Relaxed crystal structures

TlScO2 (P63/mmc), relaxed in r2SCAN:
{"group": "P6_3/mmc", "cell": {"a": 3.236, "c": 12.84}, "sites": [["Sc", "2a", 0, 0, 0], ["Tl", "2c", "1/3", "2/3", 0.25], ["O", "4f", "1/3", "2/3", 0.5821]]}

LiTaSe2 (P63/mmc), relaxed in r2SCAN:
{"group": "P6_3/mmc", "cell": {"a": 3.489, "c": 13.758}, "sites": [["Li", "2a", 0, 0, 0], ["Ta", "2c", "1/3", "2/3", 0.25], ["Se", "4f", "1/3", "2/3", 0.6286]]}
